Relaxed structures: Fd-3m Si(100) on I41/a SrZnF4(001)

2 cells of Si(100) on 1 of SrZnF4(001), with [010] along [100]; the film is strained by −0.1% and −0.1% in the plane and +0.1% along its normal. The learned potential PET-MAD placed the film on the substrate, for up to three pairs of terminations. DFT then relaxed up to 6 Å on each side of the interface, with the rest of the substrate held and the rest of the film rigid, and the same atoms of each slab alone.

The interface (F28H4Si34Sr7Zn7), relaxed in r2SCAN+rVV10:
80
Lattice="5.4266 0 0 0 5.4266 0 0 0 57.6" pbc="T T F"
F 4.369 1.279 6.553
F 1.059 4.148 6.554
Zn 5.425 0 7.451
Sr 2.713 2.712 7.507
F 1.378 0.928 8.451
F 4.059 4.487 8.459
F 4.037 1.826 9.42
F 1.401 3.589 9.425
Zn 0 2.714 10.396
Sr 2.713 5.425 10.381
F 0.899 1.335 11.382
F 4.529 4.092 11.383
F 3.623 1.348 12.283
F 1.803 4.079 12.283
Sr 0 0 13.285
Zn 2.713 2.713 13.285
F 1.348 1.803 14.288
F 4.079 3.623 14.288
F 4.079 0.91 15.17
F 1.348 4.517 15.17
Zn 2.713 0 16.173
Sr 0 2.713 16.173
F 1.803 1.366 17.175
F 3.623 4.061 17.175
F 4.517 1.366 18.058
F 0.91 4.061 18.058
Zn 0 0 19.06
Sr 2.713 2.713 19.06
F 1.366 0.91 20.063
F 4.061 4.517 20.063
F 3.993 1.775 20.974
F 1.459 3.633 20.96
Zn 0.026 2.689 21.778
Sr 2.717 5.419 22.063
F 4.689 4.176 22.7
F 0.782 1.285 22.829
F 2.124 4.016 24.167
F 3.299 1.169 24.334
Sr 0.042 5.308 24.633
F 4.864 3.198 25.41
Zn 2.975 2.778 25.523
F 0.21 0.699 26.797
Si 2.444 2.813 27.905
Si 0.724 1.151 28.307
Si 4.221 2.019 29.333
Si 1.617 4.625 29.29
Si 2.987 0.54 30.691
Si 0.165 3.385 30.692
Si 1.565 1.952 31.999
Si 4.295 4.682 32.112
Si 0.217 0.605 33.415
Si 2.931 3.319 33.415
Si 4.287 1.962 34.775
Si 1.574 4.675 34.775
Si 2.931 0.605 36.134
Si 0.217 3.319 36.134
Si 1.574 1.962 37.493
Si 4.287 4.675 37.493
Si 0.217 0.605 38.853
Si 2.931 3.319 38.853
Si 4.287 1.962 40.212
Si 1.574 4.675 40.212
Si 2.931 0.605 41.571
Si 0.217 3.319 41.571
Si 1.574 1.962 42.931
Si 4.287 4.675 42.931
Si 0.217 0.605 44.29
Si 2.931 3.319 44.29
Si 4.286 1.963 45.644
Si 1.572 4.677 45.644
Si 2.943 0.595 47.003
Si 0.23 3.308 47.003
Si 1.591 1.954 48.358
Si 4.304 4.667 48.358
Si 0.005 0.827 49.652
Si 2.719 3.54 49.652
H 4.389 1.857 49.875
H 1.675 4.571 49.875
H 0.403 0.429 51.026
H 3.117 3.142 51.026

The strained slab of Fd-3m Si(100) alone (H4Si34), relaxed in r2SCAN+rVV10:
38
Lattice="5.4266 0 0 0 5.4266 0 0 0 35.84" pbc="T T F"
Si 3.359 3.71 6.203
Si 4.933 5.285 6.841
Si 4.216 1.975 7.576
Si 1.623 4.569 7.574
Si 2.842 0.61 8.968
Si 0.259 3.195 8.966
Si 4.28 4.632 10.277
Si 1.566 1.92 10.402
Si 0.209 0.564 11.699
Si 2.922 3.277 11.699
Si 4.279 1.921 13.058
Si 1.566 4.634 13.058
Si 2.922 0.564 14.418
Si 0.209 3.277 14.418
Si 1.566 1.921 15.777
Si 4.279 4.634 15.777
Si 0.209 0.564 17.136
Si 2.922 3.277 17.136
Si 4.279 1.921 18.496
Si 1.566 4.634 18.496
Si 2.922 0.564 19.855
Si 0.209 3.277 19.855
Si 1.566 1.921 21.214
Si 4.279 4.634 21.214
Si 0.209 0.564 22.574
Si 2.922 3.277 22.574
Si 4.277 1.922 23.927
Si 1.564 4.635 23.927
Si 2.935 0.553 25.286
Si 0.222 3.267 25.286
Si 1.583 1.913 26.641
Si 4.296 4.626 26.641
Si 5.424 0.785 27.935
Si 2.71 3.498 27.935
H 4.38 1.816 28.159
H 1.667 4.529 28.159
H 0.395 0.387 29.309
H 3.108 3.101 29.309
